Relaxed surfaces of YZr2N3 (I4/mmm)

Miller indices refer to the conventional cell with roughly a = 3.3 Å, c = 13.9 Å. A slab's termination, or an adsorbate's site, needn't be the most stable one. Unless it was free, the lattice is the bulk crystal's, which may come from another functional.

A (110) slab (15 N, 5 Y and 10 Zr atoms), relaxed in PBEsol:
30
Lattice="4.6501 0 0 -2.3251 6.9408 0 0 0 24.6002" pbc="T T F"
Y 0 0 7.565
N 2.325 0 7.589
N 0 2.394 7.704
N 2.325 4.547 7.704
Zr 2.325 2.355 7.844
Zr 0 4.586 7.844
N 0 0 9.901
Y 2.325 0 9.966
Zr 0 2.295 10.014
N 2.325 2.367 9.989
N 0 4.574 9.989
Zr 2.325 4.646 10.014
Y 0 0 12.3
N 2.325 0 12.3
Zr 2.325 2.309 12.3
N 0 2.374 12.3
Zr 0 4.632 12.3
N 2.325 4.567 12.3
Y 2.325 0 14.634
Zr 0 2.295 14.586
N 2.325 2.367 14.611
N 0 4.574 14.611
Zr 2.325 4.646 14.586
N 0 0 14.699
Zr 2.325 2.355 16.756
Zr 0 4.586 16.756
N 0 2.394 16.897
N 2.325 4.547 16.897
Y 0 0 17.035
N 2.325 0 17.011

A (001) slab (6 N, 2 Y and 4 Zr atoms), relaxed in PBEsol with the first 4 atoms held:
12
Lattice="3.2881 0 0 0 3.2881 0 0 0 26.8543" pbc="T T F"
Y 0 0 12.263
N 1.644 1.644 12.263
N 0 0 14.638
Zr 1.644 1.644 14.591
N 1.644 1.644 7.639
Zr 0 0 7.765
N 0 0 9.881
Zr 1.644 1.644 9.946
Zr 0 0 16.873
N 1.644 1.644 16.885
N 0 0 19.134
Y 1.644 1.644 19.185

A (112) slab (30 N, 10 Y and 20 Zr atoms), relaxed in PBEsol:
60
Lattice="4.6501 0 0 0 14.6398 0 0 0 26.3232" pbc="T T F"
Y 0 0.255 7.557
N 2.325 0.374 7.622
N 0 2.266 8.489
N 0 9.618 8.493
Zr 2.325 2.223 8.614
Zr 2.325 9.644 8.618
N 2.325 4.314 9.203
N 2.325 11.575 9.174
Zr 0 11.573 9.308
Zr 0 4.307 9.354
Y 2.325 13.834 9.681
N 0 13.931 9.675
N 0 6.5 9.842
Y 2.325 6.512 9.803
Zr 0 8.655 10.517
Zr 0 1.426 10.63
N 2.325 1.484 10.612
N 2.325 8.783 10.594
N 0 10.881 11.339
N 0 3.596 11.366
Zr 2.325 3.654 11.431
Zr 2.325 10.942 11.376
N 2.325 5.84 12.03
Y 0 13.181 12.009
N 2.325 13.167 11.995
Y 0 5.854 12.112
Zr 2.325 0.712 12.779
N 0 0.763 12.798
N 0 8.107 12.77
Zr 2.325 8.053 12.758
Zr 0 2.916 13.545
N 2.325 2.865 13.525
Zr 0 10.215 13.566
N 2.325 10.16 13.553
Y 2.325 12.413 14.211
N 0 5.1 14.328
Y 2.325 5.086 14.314
N 0 12.427 14.293
Zr 0 7.325 14.947
Zr 0 14.613 14.892
N 2.325 0.032 14.957
N 2.325 7.387 14.985
N 0 2.144 15.711
Zr 2.325 2.201 15.694
N 0 9.484 15.729
Zr 2.325 9.612 15.806
Y 0 11.755 16.52
N 2.325 11.768 16.481
N 2.325 4.336 16.648
Y 0 4.433 16.642
Zr 2.325 6.694 17.015
Zr 2.325 13.96 16.969
N 0 6.692 17.149
N 0 13.953 17.12
Zr 0 1.404 17.709
Zr 0 8.623 17.705
N 2.325 1.361 17.835
N 2.325 8.649 17.83
N 0 3.253 18.701
Y 2.325 3.373 18.766

A (112) slab (15 N, 5 Y and 10 Zr atoms), relaxed in PBEsol with the first 10 atoms held:
30
Lattice="4.6501 0 0 0 7.3199 0 0 0 25.584" pbc="T T F"
N 0 5.104 11.32
Y 2.325 5.104 11.32
N 2.325 0.036 12.074
Zr 0 7.311 12.059
N 0 2.114 12.77
Zr 2.325 2.159 12.785
Y 0 4.366 13.525
N 2.325 4.366 13.525
N 0 6.617 14.279
Zr 2.325 6.573 14.264
N 2.325 1.586 7.763
Zr 0 1.617 7.887
N 0 3.558 8.44
Zr 2.325 3.558 8.605
Y 0 5.772 9.071
N 2.325 5.804 9.087
Zr 2.325 0.599 9.768
N 0 0.73 9.854
N 2.325 2.82 10.611
Zr 0 2.881 10.658
N 2.325 1.425 14.969
Zr 0 1.479 14.961
N 0 3.645 15.901
Y 2.325 3.699 15.878
Zr 0 5.956 16.313
N 2.325 5.942 16.437
Zr 2.325 0.716 16.993
N 0 0.671 17.11
N 2.325 2.572 17.978
Y 0 2.689 18.028
